Relaxed structures: P-42m AgIn5Se8(001) on Fm-3m HgF2(110)

2 cells of AgIn5Se8(001) on 3 of HgF2(110), with [100] along [001]; the film is strained by +1.1% and −4.6% in the plane and +2.5% along its normal. The learned potential PET-MAD placed the film on the substrate, for up to three pairs of terminations. DFT then relaxed up to 6 Å on each side of the interface, with the rest of the substrate held and the rest of the film rigid, and the same atoms of each slab alone.

The interface (4 Ag, 72 F, 36 Hg, 20 In and 32 Se atoms), relaxed in r2SCAN+rVV10:
164
Lattice="0 5.54 0 -11.7521 0 0 0 0 60.48" pbc="T T F"
F -11.363 1.44 7.456
F -7.446 1.44 7.456
F -3.529 1.44 7.456
F -8.228 4.096 7.464
F -4.311 4.096 7.464
F -0.393 4.096 7.464
Hg -9.794 2.766 7.576
Hg -5.877 2.766 7.576
Hg -1.959 2.766 7.576
Hg -7.839 5.534 9.511
Hg -3.922 5.534 9.511
Hg -0.005 5.534 9.511
F -9.604 1.333 9.584
F -5.686 1.333 9.584
F -1.769 1.333 9.584
F -9.986 4.19 9.59
F -6.069 4.19 9.59
F -2.151 4.19 9.59
F -11.682 1.396 11.541
F -7.764 1.396 11.541
F -3.847 1.396 11.541
Hg -9.792 2.77 11.544
Hg -5.875 2.77 11.544
Hg -1.957 2.77 11.544
F -7.906 4.145 11.543
F -3.988 4.145 11.543
F -0.071 4.145 11.543
Hg -7.835 0 13.494
Hg -3.917 0 13.494
Hg 0 0 13.494
F -9.793 1.385 13.494
F -5.876 1.385 13.494
F -1.959 1.385 13.494
F -9.793 4.155 13.494
F -5.876 4.155 13.494
F -1.959 4.155 13.494
F -7.835 1.385 15.453
F -3.917 1.385 15.453
F 0 1.385 15.453
Hg -9.793 2.77 15.453
Hg -5.876 2.77 15.453
Hg -1.959 2.77 15.453
F -7.835 4.155 15.453
F -3.917 4.155 15.453
F 0 4.155 15.453
Hg -7.835 0 17.411
Hg -3.917 0 17.411
Hg 0 0 17.411
F -9.793 1.385 17.411
F -5.876 1.385 17.411
F -1.959 1.385 17.411
F -9.793 4.155 17.411
F -5.876 4.155 17.411
F -1.959 4.155 17.411
F -7.835 1.385 19.37
F -3.917 1.385 19.37
F 0 1.385 19.37
Hg -9.793 2.77 19.37
Hg -5.876 2.77 19.37
Hg -1.959 2.77 19.37
F -7.835 4.155 19.37
F -3.917 4.155 19.37
F 0 4.155 19.37
Hg -7.835 0 21.329
Hg -3.917 0 21.329
Hg 0 0 21.329
F -9.793 1.385 21.329
F -5.876 1.385 21.329
F -1.959 1.385 21.329
F -9.793 4.155 21.329
F -5.876 4.155 21.329
F -1.959 4.155 21.329
F -7.835 1.385 23.288
F -3.917 1.385 23.288
F 0 1.385 23.288
Hg -9.793 2.77 23.288
Hg -5.876 2.77 23.288
Hg -1.959 2.77 23.288
F -7.835 4.155 23.288
F -3.917 4.155 23.288
F 0 4.155 23.288
Hg -11.742 0.001 25.241
F -9.851 1.456 25.228
F -5.898 4.081 25.227
F -9.733 4.209 25.244
F -1.961 4.153 25.21
Hg -7.862 5.521 25.248
Hg -3.918 5.5 25.203
F -5.99 1.297 25.275
F -1.886 1.396 25.277
F -3.899 1.358 27.043
F -3.938 4.127 27.109
F -11.696 4.162 27.113
Hg -5.8 2.711 27.158
Hg -1.931 2.711 27.195
Hg -9.799 2.779 27.179
F -7.71 3.938 27.215
F -8.238 1.088 27.346
F -11.664 1.38 27.396
F -1.863 4.233 28.839
F -6.008 1.239 28.864
Hg -3.882 5.505 29.042
F -9.883 4.087 29.06
Hg -7.743 5.234 29.139
F -2.241 1.387 29.192
Hg -0.006 5.47 29.218
F -5.581 4.058 29.287
F -8.631 1.556 30.325
Ag -6.454 2.672 30.964
Se -11.72 1.347 31.369
Se -2.372 3.883 31.572
Se -8.366 4.324 31.606
Se -4.9 0.842 31.696
In -9.381 1.935 32.252
In -0.773 5.09 33.105
In -3.557 2.423 33.203
In -6.54 5.144 33.222
Se -8.101 1.278 34.525
Se -10.915 3.602 34.456
Se -1.985 1.151 34.869
Se -5.325 3.531 34.859
In -9.572 5.159 36.049
In -3.696 5.159 36.049
Se -11.166 1.177 37.4
Se -5.29 1.177 37.4
Se -7.968 3.607 37.4
Se -2.092 3.607 37.4
In -9.57 2.392 39.132
In -3.694 2.392 39.132
In -6.63 5.162 39.085
In -0.754 5.162 39.085
Se -8.229 0.845 40.656
Se -2.353 0.845 40.656
Se -10.9 3.945 40.656
Se -5.024 3.945 40.656
Ag -6.628 2.397 42.061
Ag -0.751 2.397 42.061
Se -10.911 0.841 43.477
Se -5.035 0.841 43.477
Se -8.236 3.939 43.472
Se -2.36 3.939 43.472
In -9.573 2.393 44.998
In -3.697 2.393 44.998
In -6.636 5.16 45.044
In -0.76 5.16 45.044
Se -7.973 1.175 46.73
Se -2.097 1.175 46.73
Se -11.174 3.604 46.73
Se -5.298 3.604 46.73
In -9.572 5.159 48.076
In -3.696 5.159 48.076
Se -5.315 1.135 49.421
Se -11.154 1.203 49.438
Se -7.947 3.646 49.421
Se -2.112 3.576 49.439
In -0.756 5.16 51.072
In -9.474 2.376 51.159
In -3.791 2.401 51.161
In -6.629 5.16 51.186
Se -2.503 0.684 52.67
Se -8.083 1.005 52.731
Se -5.179 3.77 52.734
Se -10.758 4.092 52.666
Ag -0.757 2.39 52.885

The strained slab of P-42m AgIn5Se8(001) alone (4 Ag, 20 In and 32 Se atoms), relaxed in r2SCAN+rVV10:
56
Lattice="0 5.54 0 -11.7521 0 0 0 0 35.84" pbc="T T F"
Ag -6.684 2.357 7.105
Se -11.106 0.978 7.248
Se -4.934 0.653 7.313
Se -2.268 3.747 7.251
Se -8.43 4.065 7.313
In -9.713 2.346 8.818
In -3.649 2.369 8.822
In -0.806 5.129 8.791
In -6.681 5.128 8.908
Se -8.04 1.169 10.542
Se -5.333 3.539 10.542
Se -2.125 1.099 10.561
Se -11.246 3.612 10.557
In -9.623 5.122 11.899
In -3.746 5.122 11.899
Se -11.217 1.14 13.25
Se -5.341 1.14 13.25
Se -8.019 3.57 13.25
Se -2.143 3.57 13.25
In -6.681 5.125 14.935
In -0.805 5.125 14.935
In -9.621 2.355 14.982
In -3.745 2.355 14.982
Se -8.28 0.808 16.506
Se -2.404 0.808 16.506
Se -10.951 3.908 16.506
Se -5.075 3.908 16.506
Ag -6.678 2.36 17.911
Ag -0.802 2.36 17.911
Se -10.962 0.804 19.326
Se -5.086 0.804 19.326
Se -8.286 3.902 19.322
Se -2.41 3.902 19.322
In -9.623 2.356 20.848
In -3.747 2.356 20.848
In -6.686 5.123 20.894
In -0.81 5.123 20.894
Se -8.024 1.138 22.58
Se -2.148 1.138 22.58
Se -11.225 3.567 22.58
Se -5.349 3.567 22.58
In -9.623 5.122 23.926
In -3.746 5.122 23.926
Se -5.365 1.098 25.27
Se -11.205 1.166 25.288
Se -2.162 3.539 25.289
Se -7.998 3.609 25.271
In -0.807 5.123 26.922
In -9.525 2.339 27.009
In -3.841 2.364 27.011
In -6.68 5.123 27.036
Se -2.554 0.647 28.52
Se -10.808 4.055 28.516
Se -8.133 0.968 28.581
Se -5.23 3.733 28.584
Ag -0.808 2.353 28.735
